Relaxed structures from a DFT study of the reaction Ru(EtCp)2 → C14H17Ru* + H* (dissociative adsorption) on Ir(111), with a quarter layer of O in fcc hollows (2×2)

They can include metastable forms and reference structures, such as a clean host or a free molecule. Learned potentials proposed many of the starting structures, and made any amorphous part.

A slab (C14H18Ir64O4Ru), relaxed in r2SCAN+rVV10 with the first 32 atoms held:
101
Lattice="10.8437 0 0 -5.4218 9.3909 0 0 0 27.5" pbc="T T F"
Ir 0 1.565 6
Ir 2.711 1.565 6
Ir 5.422 1.565 6
Ir 8.133 1.565 6
Ir -1.355 3.913 6
Ir 1.355 3.913 6
Ir 4.066 3.913 6
Ir 6.777 3.913 6
Ir -2.711 6.261 6
Ir 0 6.261 6
Ir 2.711 6.261 6
Ir 5.422 6.261 6
Ir -4.066 8.608 6
Ir -1.355 8.608 6
Ir 1.355 8.608 6
Ir 4.066 8.608 6
Ir 1.355 0.783 8.213
Ir 4.066 0.783 8.213
Ir 6.777 0.783 8.213
Ir 9.488 0.783 8.213
Ir 0 3.13 8.213
Ir 2.711 3.13 8.213
Ir 5.422 3.13 8.213
Ir 8.133 3.13 8.213
Ir -1.356 5.478 8.213
Ir 1.355 5.478 8.213
Ir 4.066 5.478 8.213
Ir 6.777 5.478 8.213
Ir -2.711 7.826 8.213
Ir 0 7.826 8.213
Ir 2.711 7.826 8.213
Ir 5.422 7.826 8.213
Ir 1.353 2.349 10.409
Ir 4.067 2.35 10.378
Ir 6.775 2.345 10.405
Ir 9.485 2.349 10.381
Ir -2.708 4.694 10.381
Ir -0.003 4.697 10.379
Ir 2.714 4.695 10.378
Ir 5.419 4.694 10.38
Ir -4.067 7.047 10.379
Ir -1.354 7.048 10.406
Ir 4.062 7.047 10.404
Ir 1.355 7.052 10.393
Ir -5.421 9.388 10.38
Ir -2.713 9.389 10.38
Ir 0.007 9.386 10.397
Ir 2.701 9.385 10.403
Ir 0.06 1.596 12.643
Ir 2.659 1.595 12.639
Ir 5.466 1.604 12.613
Ir 8.088 1.61 12.623
Ir 1.358 3.845 12.639
Ir -1.351 3.913 12.563
Ir 4.068 3.91 12.561
Ir 6.778 3.855 12.639
Ir -2.666 6.287 12.63
Ir -0.061 6.283 12.622
Ir 2.773 6.276 12.61
Ir 5.376 6.287 12.636
Ir -1.366 8.545 12.63
Ir 4.085 8.542 12.627
Ir -4.062 8.607 12.564
Ir 1.363 8.607 12.683
O 4.068 0.78 13.862
O 9.496 0.782 13.851
O 1.354 5.474 13.852
O 6.778 5.474 13.869
C 1.467 8.66 14.812
H 0.421 8.126 14.894
H 6.144 1.349 15.339
H -1.839 4.273 15.321
H -1.857 6.739 15.303
H 2.719 6.835 15.321
C 6.803 0.528 15.579
C 2.441 7.849 15.568
H -0.208 4.851 15.68
H 5.491 7.821 15.83
C -1.234 4.814 16.056
C -1.798 6.211 16.265
H 0.128 0.081 16.438
C 7.731 0.482 16.639
H -2.837 6.147 16.61
C 2.978 8.606 16.629
C 5.448 8.427 16.74
Ru 0.762 8.31 16.874
H -1.244 4.234 16.983
H -2.046 9.045 17.038
C -1.044 7.047 17.248
H 7.911 1.273 17.353
H -4.546 8.16 17.371
C 4.127 8.194 17.486
C -1.306 8.435 17.535
H 4.031 7.135 17.742
H 0.457 5.643 18.112
C 0.014 6.626 18.102
H 4.114 8.759 18.422
C -0.434 8.847 18.585
C 0.401 7.731 18.922
H 5.026 0.437 19.033
H 1.176 7.722 19.673

A slab (C14H18Ir64O4Ru), relaxed in r2SCAN+rVV10 with the first 32 atoms held:
101
Lattice="10.8437 0 0 -5.4218 9.3909 0 0 0 27.5" pbc="T T F"
Ir 0 1.565 6
Ir 2.711 1.565 6
Ir 5.422 1.565 6
Ir 8.133 1.565 6
Ir -1.355 3.913 6
Ir 1.355 3.913 6
Ir 4.066 3.913 6
Ir 6.777 3.913 6
Ir -2.711 6.261 6
Ir 0 6.261 6
Ir 2.711 6.261 6
Ir 5.422 6.261 6
Ir -4.066 8.608 6
Ir -1.355 8.608 6
Ir 1.355 8.608 6
Ir 4.066 8.608 6
Ir 1.355 0.783 8.213
Ir 4.066 0.783 8.213
Ir 6.777 0.783 8.213
Ir 9.488 0.783 8.213
Ir 0 3.13 8.213
Ir 2.711 3.13 8.213
Ir 5.422 3.13 8.213
Ir 8.133 3.13 8.213
Ir -1.356 5.478 8.213
Ir 1.355 5.478 8.213
Ir 4.066 5.478 8.213
Ir 6.777 5.478 8.213
Ir -2.711 7.826 8.213
Ir 0 7.826 8.213
Ir 2.711 7.826 8.213
Ir 5.422 7.826 8.213
Ir 4.067 2.35 10.38
Ir 6.773 2.345 10.404
Ir 9.486 2.35 10.379
Ir 1.353 2.35 10.408
Ir -2.708 4.694 10.381
Ir -0.003 4.697 10.378
Ir 2.714 4.695 10.381
Ir 5.419 4.694 10.379
Ir -4.068 7.046 10.38
Ir -1.355 7.048 10.405
Ir 4.06 7.047 10.406
Ir 1.355 7.051 10.395
Ir -5.421 9.388 10.379
Ir -2.712 9.389 10.38
Ir 0.011 9.385 10.404
Ir 2.703 9.387 10.394
Ir 0.06 1.599 12.638
Ir 2.656 1.598 12.64
Ir 5.471 1.609 12.628
Ir 8.088 1.608 12.609
Ir -1.351 3.91 12.561
Ir 1.357 3.85 12.642
Ir 4.069 3.912 12.564
Ir 6.779 3.857 12.64
Ir -2.659 6.287 12.638
Ir -0.055 6.276 12.611
Ir 2.775 6.279 12.631
Ir 5.378 6.283 12.625
Ir -1.37 8.547 12.623
Ir 4.078 8.541 12.625
Ir -4.066 8.607 12.563
Ir 1.356 8.608 12.687
O 4.064 0.787 13.854
O 9.496 0.781 13.85
O 1.359 5.478 13.862
O 6.783 5.478 13.869
C 1.244 8.669 14.806
H 2.221 7.994 14.916
H 7.68 1.238 15.337
H 4.617 6.775 15.254
H -0.231 7.019 15.318
H -4.15 8.095 15.322
C 6.922 0.508 15.58
C 0.182 7.984 15.572
H 5.342 9.159 15.723
H 5.485 3.191 15.911
C 5.915 8.295 16.067
C 5.026 7.072 16.229
H 4.021 2.442 16.539
H 5.626 6.212 16.551
C 6.017 0.599 16.656
C -0.203 8.801 16.653
C 4.993 2.849 16.826
Ru 1.909 8.174 16.847
H 2.698 5.377 16.854
H -4.429 8.557 17.004
C 3.906 7.238 17.203
C 2.839 6.292 17.414
H -0.975 8.569 17.373
C 5.845 1.79 17.538
H 4.832 3.713 17.474
H 6.825 2.209 17.783
C 3.716 8.306 18.124
H 4.337 9.185 18.201
H 5.373 1.492 18.478
C 2.024 6.765 18.482
H 1.151 6.274 18.884
C 2.554 8.027 18.907
H 2.154 8.652 19.692

A slab (C14H18Ir64O4Ru), relaxed in r2SCAN+rVV10 with the first 32 atoms held:
101
Lattice="10.8437 0 0 -5.4218 9.3909 0 0 0 27.5" pbc="T T F"
Ir 0 1.565 6
Ir 2.711 1.565 6
Ir 5.422 1.565 6
Ir 8.133 1.565 6
Ir -1.355 3.913 6
Ir 1.355 3.913 6
Ir 4.066 3.913 6
Ir 6.777 3.913 6
Ir -2.711 6.261 6
Ir 0 6.261 6
Ir 2.711 6.261 6
Ir 5.422 6.261 6
Ir -4.066 8.608 6
Ir -1.355 8.608 6
Ir 1.355 8.608 6
Ir 4.066 8.608 6
Ir 1.355 0.783 8.213
Ir 4.066 0.783 8.213
Ir 6.777 0.783 8.213
Ir 9.488 0.783 8.213
Ir 0 3.13 8.213
Ir 2.711 3.13 8.213
Ir 5.422 3.13 8.213
Ir 8.133 3.13 8.213
Ir -1.356 5.478 8.213
Ir 1.355 5.478 8.213
Ir 4.066 5.478 8.213
Ir 6.777 5.478 8.213
Ir -2.711 7.826 8.213
Ir 0 7.826 8.213
Ir 2.711 7.826 8.213
Ir 5.422 7.826 8.213
Ir 8.13 0 10.382
Ir 1.352 2.349 10.401
Ir 6.775 2.349 10.402
Ir -1.356 2.351 10.382
Ir 4.065 2.351 10.381
Ir -2.708 4.694 10.382
Ir -0.004 4.694 10.379
Ir 2.714 4.694 10.381
Ir 5.419 4.695 10.382
Ir -4.068 7.046 10.381
Ir -1.359 7.044 10.4
Ir 1.355 7.047 10.38
Ir 4.064 7.045 10.402
Ir -5.419 9.389 10.382
Ir -2.715 9.39 10.38
Ir 0.003 9.389 10.382
Ir 0.06 1.595 12.638
Ir 2.651 1.597 12.634
Ir 5.486 1.598 12.636
Ir 8.075 1.599 12.637
Ir 1.359 3.841 12.629
Ir 6.781 3.843 12.64
Ir -1.35 3.911 12.565
Ir 4.07 3.91 12.565
Ir -2.652 6.291 12.638
Ir -0.06 6.295 12.625
Ir 2.779 6.296 12.636
Ir 5.365 6.294 12.639
Ir -1.354 8.537 12.636
Ir 4.071 8.539 12.642
Ir -4.062 8.606 12.563
Ir 1.359 8.606 12.564
O 4.067 0.78 13.835
O 9.489 0.782 13.845
O 1.356 5.477 13.828
O 6.779 5.475 13.845
H 0.969 3.168 15.204
H -0.815 6.423 15.198
H 3.13 4.879 15.445
H 1.793 7.322 15.453
H 5.769 0.005 15.557
H 4.122 2.556 15.596
H 7.488 0.384 15.744
H 5.353 3.816 15.766
C 4.467 3.375 16.231
C 1.217 9.264 16.206
C 1.048 3.232 16.281
C -0.723 6.456 16.275
C 3.369 4.426 16.413
C 1.525 7.778 16.412
H -0.82 2.211 16.965
C 2.125 3.842 17
H -2.589 5.428 16.953
C 0.364 7.043 16.997
H 3.73 5.235 17.055
H 2.396 7.666 17.065
H 6.416 0.365 17.156
C 0.095 2.726 17.214
H 4.763 2.944 17.191
C -1.665 5.925 17.205
Ru 0.252 4.896 17.46
C 1.824 3.703 18.393
C 0.082 6.863 18.39
C 0.577 3.018 18.526
C -1.165 6.178 18.519
H 2.442 4.059 19.205
H 0.709 7.196 19.203
H -1.643 5.9 19.445
H 0.087 2.766 19.454

A slab (C14H18Ir64O4Ru), relaxed in r2SCAN+rVV10 with the first 32 atoms held:
101
Lattice="10.8437 0 0 -5.4218 9.3909 0 0 0 27.5" pbc="T T F"
Ir 0 1.565 6
Ir 2.711 1.565 6
Ir 5.422 1.565 6
Ir 8.133 1.565 6
Ir -1.356 3.913 6
Ir 1.356 3.913 6
Ir 4.066 3.913 6
Ir 6.777 3.913 6
Ir -2.711 6.261 6
Ir 0 6.261 6
Ir 2.711 6.261 6
Ir 5.422 6.261 6
Ir -4.066 8.608 6
Ir -1.356 8.608 6
Ir 1.356 8.608 6
Ir 4.066 8.608 6
Ir 1.356 0.783 8.214
Ir 4.066 0.783 8.214
Ir 6.777 0.783 8.214
Ir 9.488 0.783 8.214
Ir 0 3.13 8.214
Ir 2.711 3.13 8.214
Ir 5.422 3.13 8.214
Ir 8.133 3.13 8.214
Ir -1.356 5.478 8.214
Ir 1.356 5.478 8.214
Ir 4.066 5.478 8.214
Ir 6.777 5.478 8.214
Ir -2.711 7.826 8.214
Ir 0 7.826 8.214
Ir 2.711 7.826 8.214
Ir 5.422 7.826 8.214
Ir 1.353 2.345 10.407
Ir 4.063 2.349 10.382
Ir 6.774 2.348 10.407
Ir -1.355 2.35 10.379
Ir -2.708 4.696 10.379
Ir -0.003 4.695 10.381
Ir 2.714 4.694 10.381
Ir 5.419 4.696 10.379
Ir -1.36 7.048 10.404
Ir 1.355 7.046 10.379
Ir 4.067 7.047 10.405
Ir -4.067 7.053 10.396
Ir -5.414 9.386 10.398
Ir -2.72 9.386 10.403
Ir 0 9.388 10.382
Ir 2.708 9.389 10.379
Ir 0.045 1.605 12.617
Ir 2.666 1.61 12.627
Ir 5.478 1.594 12.645
Ir 8.077 1.595 12.638
Ir 6.779 3.837 12.637
Ir -1.354 3.911 12.561
Ir 1.358 3.857 12.64
Ir 4.071 3.914 12.563
Ir -2.644 6.281 12.611
Ir -0.045 6.288 12.636
Ir 2.758 6.285 12.634
Ir 5.36 6.287 12.62
Ir -1.34 8.544 12.632
Ir 4.056 8.547 12.625
Ir 1.36 8.607 12.564
Ir -4.059 8.611 12.701
O 6.782 5.465 13.836
O 4.07 0.781 13.859
O 9.484 0.783 13.859
O 1.357 5.478 13.872
H 5.716 8.115 14.799
C -3.973 8.656 14.797
H 4.872 5.065 15.246
H -2.875 6.746 15.333
H 0.679 1.318 15.377
H 3.212 7.359 15.399
C -3.181 7.738 15.63
C 1.254 0.448 15.655
H 3.589 3.109 16.037
H 2.562 4.543 16.022
C 4.671 4.965 16.316
C 3.697 7.386 16.368
C 3.431 4.086 16.502
H -0.28 7.607 16.513
Ru 5.759 8.112 16.602
H 5.554 4.486 16.75
C 1.921 0.244 16.882
C 4.5 6.325 16.911
C -2.881 8.343 16.871
H 8.616 0.041 17.102
C 3.694 8.489 17.264
H -0.323 9.133 17.391
C -0.5 8.059 17.483
H 3.202 3.938 17.56
H 1.951 0.944 17.705
C -1.951 7.779 17.892
H -2.109 6.7 17.973
C 4.999 6.801 18.166
H 0.199 7.654 18.216
C 4.51 8.131 18.381
H 5.645 6.246 18.831
H -2.162 8.214 18.873
H 4.728 8.759 19.233

A slab (C14H18Ir64O4Ru), relaxed in r2SCAN+rVV10 with the first 32 atoms held:
101
Lattice="10.8437 0 0 -5.4218 9.3909 0 0 0 27.5" pbc="T T F"
Ir 0 1.565 6
Ir 2.711 1.565 6
Ir 5.422 1.565 6
Ir 8.133 1.565 6
Ir -1.355 3.913 6
Ir 1.355 3.913 6
Ir 4.066 3.913 6
Ir 6.777 3.913 6
Ir -2.711 6.261 6
Ir 0 6.261 6
Ir 2.711 6.261 6
Ir 5.422 6.261 6
Ir -4.066 8.608 6
Ir -1.355 8.608 6
Ir 1.355 8.608 6
Ir 4.066 8.608 6
Ir 1.355 0.783 8.213
Ir 4.066 0.783 8.213
Ir 6.777 0.783 8.213
Ir 9.488 0.783 8.213
Ir 0 3.13 8.213
Ir 2.711 3.13 8.213
Ir 5.422 3.13 8.213
Ir 8.133 3.13 8.213
Ir -1.356 5.478 8.213
Ir 1.355 5.478 8.213
Ir 4.066 5.478 8.213
Ir 6.777 5.478 8.213
Ir -2.711 7.826 8.213
Ir 0 7.826 8.213
Ir 2.711 7.826 8.213
Ir 5.422 7.826 8.213
Ir 2.701 0.007 10.375
Ir 10.835 0.003 10.385
Ir 4.068 2.341 10.373
Ir 6.776 2.342 10.408
Ir 9.484 2.347 10.388
Ir 1.349 2.362 10.445
Ir -0.001 4.697 10.391
Ir 2.718 4.693 10.38
Ir 5.425 4.696 10.371
Ir 8.131 4.692 10.38
Ir 4.048 7.043 10.438
Ir 6.764 7.049 10.374
Ir -1.372 7.056 10.401
Ir 1.36 7.056 10.404
Ir 0.009 9.386 10.397
Ir 2.702 9.386 10.402
Ir 4.092 3.895 12.528
Ir -0.069 6.283 12.527
Ir 2.667 1.574 12.639
Ir 5.478 1.584 12.637
Ir 8.088 1.591 12.637
Ir 6.795 3.85 12.642
Ir -1.324 3.933 12.567
Ir 1.387 3.913 12.616
Ir 2.744 6.223 12.6
Ir -2.691 6.291 12.621
Ir 5.397 6.291 12.629
Ir -4.073 8.612 12.569
Ir -1.383 8.583 12.604
Ir 4.067 8.552 12.633
Ir 0.046 1.603 12.651
Ir 1.349 8.563 12.693
O 4.077 0.797 13.882
O 9.483 0.783 13.873
O 6.777 5.461 13.872
O 1.966 5.147 14.308
H 2.72 4.706 14.73
C 1.351 8.453 14.803
H 0.129 6.662 14.875
H 2.307 8.011 15.099
H 6.747 0.092 15.172
H -0.754 8.155 15.2
C 0.196 7.644 15.383
H -3.418 7.572 15.502
H -2.359 5.082 15.557
H 5.245 6.34 15.793
H 5.011 8.093 15.795
C 5.458 7.259 16.344
C -3.875 7.46 16.493
C -2.542 5.208 16.615
C 0.329 7.379 16.846
H 1.442 5.444 16.913
H -3.683 8.391 17.035
C -3.22 6.32 17.21
H 4.973 7.193 17.32
H -1.6 3.385 17.507
C 0.964 6.248 17.453
C -2.136 4.312 17.648
H -0.734 9.121 17.763
Ru -1.161 6.245 17.949
C -0.196 8.195 17.9
C -3.229 6.095 18.626
C -2.565 4.859 18.896
C 0.826 6.362 18.869
C 0.108 7.566 19.146
H -3.669 6.753 19.362
H 1.194 5.661 19.602
H -2.411 4.418 19.869
H -0.155 7.936 20.125

A slab (C14H18Ir64O4Ru), relaxed in r2SCAN+rVV10 with the first 32 atoms held:
101
Lattice="10.8437 0 0 -5.4218 9.3909 0 0 0 27.5" pbc="T T F"
Ir 0 1.565 6
Ir 2.711 1.565 6
Ir 5.422 1.565 6
Ir 8.133 1.565 6
Ir -1.355 3.913 6
Ir 1.355 3.913 6
Ir 4.066 3.913 6
Ir 6.777 3.913 6
Ir -2.711 6.261 6
Ir 0 6.261 6
Ir 2.711 6.261 6
Ir 5.422 6.261 6
Ir -4.066 8.608 6
Ir -1.355 8.608 6
Ir 1.355 8.608 6
Ir 4.066 8.608 6
Ir 1.355 0.783 8.213
Ir 4.066 0.783 8.213
Ir 6.777 0.783 8.213
Ir 9.488 0.783 8.213
Ir 0 3.13 8.213
Ir 2.711 3.13 8.213
Ir 5.422 3.13 8.213
Ir 8.133 3.13 8.213
Ir -1.356 5.478 8.213
Ir 1.355 5.478 8.213
Ir 4.066 5.478 8.213
Ir 6.777 5.478 8.213
Ir -2.711 7.826 8.213
Ir 0 7.826 8.213
Ir 2.711 7.826 8.213
Ir 5.422 7.826 8.213
Ir 0.008 0.007 10.376
Ir 2.717 0.003 10.382
Ir 4.067 2.347 10.386
Ir 6.77 2.343 10.408
Ir 9.482 2.341 10.374
Ir 1.354 2.362 10.444
Ir -0.008 4.694 10.376
Ir 2.712 4.695 10.395
Ir 5.423 4.695 10.38
Ir 8.129 4.696 10.372
Ir -4.056 7.049 10.374
Ir -1.343 7.044 10.442
Ir 1.348 7.056 10.403
Ir 4.076 7.053 10.402
Ir 0.009 9.384 10.402
Ir 2.702 9.388 10.395
Ir -1.376 3.898 12.527
Ir 2.779 6.289 12.527
Ir 0.047 1.577 12.645
Ir 2.67 1.596 12.636
Ir 5.47 1.592 12.635
Ir 8.081 1.588 12.633
Ir 1.325 3.915 12.608
Ir 4.039 3.933 12.575
Ir 6.763 3.853 12.642
Ir -0.031 6.223 12.601
Ir -2.682 6.293 12.641
Ir 5.405 6.293 12.62
Ir -4.056 8.614 12.567
Ir -1.355 8.556 12.633
Ir 4.096 8.581 12.606
Ir 1.368 8.567 12.691
O 4.079 0.786 13.875
O 9.481 0.796 13.878
O 6.778 5.463 13.878
O 0.758 5.129 14.31
H 0.006 4.676 14.723
C 1.367 8.488 14.8
H 2.549 6.673 14.891
H 3.674 4.078 15.072
H 0.398 8.078 15.098
H 6.844 0.129 15.159
H 3.462 8.141 15.244
C 2.495 7.654 15.401
H 2.146 2.193 15.471
H 4.596 2.692 15.631
H 5.579 5.816 15.882
C 3.852 3.431 15.954
C 2.564 2.719 16.333
H 1.822 3.433 16.698
C 5.307 5.4 16.842
H 0.907 5.654 16.862
C 2.305 7.393 16.859
C 4.449 4.272 17.037
H 2.739 1.978 17.115
C 1.489 6.364 17.429
H 3.578 8.952 17.837
C 2.906 8.114 17.943
Ru 3.57 6.04 17.999
C 5.742 5.868 18.118
H 6.396 6.709 18.296
C 4.353 4.053 18.451
H 3.778 3.277 18.932
C 1.594 6.441 18.851
C 5.153 5.034 19.116
C 2.469 7.525 19.169
H 1.1 5.796 19.56
H 5.283 5.128 20.183
H 2.751 7.842 20.161

A slab (C14H18Ir64O4Ru), relaxed in r2SCAN+rVV10 with the first 32 atoms held:
101
Lattice="10.8437 0 0 -5.4218 9.3909 0 0 0 27.5" pbc="T T F"
Ir 0 1.565 6
Ir 2.711 1.565 6
Ir 5.422 1.565 6
Ir 8.133 1.565 6
Ir -1.355 3.913 6
Ir 1.355 3.913 6
Ir 4.066 3.913 6
Ir 6.777 3.913 6
Ir -2.711 6.261 6
Ir 0 6.261 6
Ir 2.711 6.261 6
Ir 5.422 6.261 6
Ir -4.066 8.608 6
Ir -1.355 8.608 6
Ir 1.355 8.608 6
Ir 4.066 8.608 6
Ir 1.355 0.783 8.213
Ir 4.066 0.783 8.213
Ir 6.777 0.783 8.213
Ir 9.488 0.783 8.213
Ir 0 3.13 8.213
Ir 2.711 3.13 8.213
Ir 5.422 3.13 8.213
Ir 8.133 3.13 8.213
Ir -1.356 5.478 8.213
Ir 1.355 5.478 8.213
Ir 4.066 5.478 8.213
Ir 6.777 5.478 8.213
Ir -2.711 7.826 8.213
Ir 0 7.826 8.213
Ir 2.711 7.826 8.213
Ir 5.422 7.826 8.213
Ir 2.701 0.008 10.374
Ir 10.835 0.004 10.384
Ir 4.068 2.343 10.377
Ir 6.775 2.343 10.41
Ir 9.484 2.347 10.387
Ir 1.35 2.361 10.444
Ir -0.001 4.696 10.388
Ir 2.717 4.693 10.382
Ir 5.423 4.696 10.373
Ir 8.132 4.693 10.38
Ir 4.047 7.043 10.437
Ir -1.373 7.056 10.404
Ir 1.358 7.057 10.4
Ir 6.765 7.05 10.373
Ir 0.008 9.386 10.398
Ir 2.701 9.387 10.4
Ir 4.086 3.901 12.544
Ir -0.073 6.288 12.522
Ir 2.669 1.571 12.638
Ir 5.477 1.588 12.635
Ir 8.09 1.591 12.637
Ir -1.325 3.932 12.564
Ir 1.387 3.907 12.618
Ir 6.798 3.854 12.641
Ir 2.74 6.23 12.595
Ir -2.695 6.29 12.629
Ir 5.407 6.291 12.618
Ir -4.074 8.614 12.567
Ir -1.383 8.581 12.613
Ir 4.066 8.557 12.627
Ir 0.046 1.604 12.652
Ir 1.343 8.568 12.692
O 4.081 0.79 13.885
O 9.484 0.783 13.875
O 6.779 5.459 13.883
O 1.869 5.201 14.263
H 0.156 6.662 14.803
C 1.357 8.484 14.803
H 2.545 4.853 14.866
H 4.307 4.125 14.958
H 4.37 6.773 15.085
H 2.365 8.164 15.083
H 6.64 0.121 15.151
C 0.335 7.548 15.44
H -0.637 8.049 15.515
H 3.71 1.955 16.024
H 5.554 3.609 16.039
C 4.515 3.963 16.038
C 4.441 6.578 16.147
H 2.55 3.194 16.539
H 0.477 4.814 16.512
C 3.597 2.881 16.589
C 4.461 5.279 16.749
C 0.734 7.015 16.781
H 4.597 8.633 17.011
C 0.722 5.636 17.169
C 4.573 7.565 17.166
Ru 2.743 6.436 17.54
H 3.824 2.676 17.637
C 1.074 7.78 17.941
H 1.161 8.856 17.979
C 4.597 5.479 18.162
C 4.676 6.883 18.416
C 1.03 5.553 18.559
H 4.654 4.699 18.906
C 1.245 6.881 19.039
H 1.085 4.649 19.145
H 4.788 7.346 19.385
H 1.496 7.157 20.052

A slab (C14H18Ir64O4Ru), relaxed in r2SCAN+rVV10 with the first 32 atoms held:
101
Lattice="10.8437 0 0 -5.4218 9.3909 0 0 0 27.5" pbc="T T F"
Ir 0 1.565 6
Ir 2.711 1.565 6
Ir 5.422 1.565 6
Ir 8.133 1.565 6
Ir -1.356 3.913 6
Ir 1.356 3.913 6
Ir 4.066 3.913 6
Ir 6.777 3.913 6
Ir -2.711 6.261 6
Ir 0 6.261 6
Ir 2.711 6.261 6
Ir 5.422 6.261 6
Ir -4.066 8.608 6
Ir -1.356 8.608 6
Ir 1.356 8.608 6
Ir 4.066 8.608 6
Ir 1.356 0.783 8.214
Ir 4.066 0.783 8.214
Ir 6.777 0.783 8.214
Ir 9.488 0.783 8.214
Ir 0 3.13 8.214
Ir 2.711 3.13 8.214
Ir 5.422 3.13 8.214
Ir 8.133 3.13 8.214
Ir -1.356 5.478 8.214
Ir 1.356 5.478 8.214
Ir 4.066 5.478 8.214
Ir 6.777 5.478 8.214
Ir -2.711 7.826 8.214
Ir 0 7.826 8.214
Ir 2.711 7.826 8.214
Ir 5.422 7.826 8.214
Ir 2.708 0 10.377
Ir 4.067 2.345 10.379
Ir 6.773 2.346 10.409
Ir 9.483 2.347 10.383
Ir 1.351 2.359 10.431
Ir -2.711 4.694 10.382
Ir -0.004 4.697 10.376
Ir 2.714 4.695 10.376
Ir 5.421 4.695 10.381
Ir -4.068 7.047 10.377
Ir -1.346 7.042 10.438
Ir 4.05 7.042 10.432
Ir 1.355 7.06 10.397
Ir 0.007 9.388 10.399
Ir 2.701 9.389 10.402
Ir 5.419 9.39 10.38
Ir 0.045 1.588 12.645
Ir 2.667 1.578 12.634
Ir 5.47 1.6 12.632
Ir 8.089 1.604 12.633
Ir -1.342 3.922 12.561
Ir 1.355 3.86 12.583
Ir 4.061 3.914 12.558
Ir 6.78 3.861 12.64
Ir -2.682 6.291 12.646
Ir -0.06 6.287 12.582
Ir 2.761 6.277 12.577
Ir 5.393 6.291 12.633
Ir -4.066 8.61 12.563
Ir -1.372 8.572 12.632
Ir 4.08 8.569 12.627
Ir 1.363 8.595 12.695
O 4.072 0.794 13.876
O 9.487 0.79 13.876
O 6.774 5.475 13.882
O 1.389 5.431 14.028
H 3.755 4.275 14.807
C 1.272 8.646 14.812
H 1.559 5.291 15.011
H 2.963 7.277 14.96
H 0.297 8.218 15.049
H 6.645 0.312 15.085
H 1.564 2.788 15.458
C 2.381 7.945 15.606
H 6.55 3.291 15.685
C 3.489 3.899 15.798
H 3.107 8.682 15.96
C 2.331 3.13 16.14
H -0.112 6.329 16.083
H 5.648 5.566 16.257
H 7.704 4.234 16.627
C 6.728 3.746 16.663
C 1.865 7.156 16.779
C 0.633 6.415 16.862
C 4.28 4.107 16.967
C 5.624 4.756 16.992
Ru 2.298 5.023 17.239
H 6.763 2.945 17.405
C 2.397 2.864 17.54
C 3.592 3.465 18.045
H 5.802 5.203 17.975
H 1.668 2.313 18.114
C 2.503 7.043 18.052
C 0.517 5.868 18.175
H 3.452 7.488 18.311
H -0.305 5.271 18.542
C 1.676 6.255 18.912
H 3.919 3.452 19.075
H 1.892 5.994 19.937
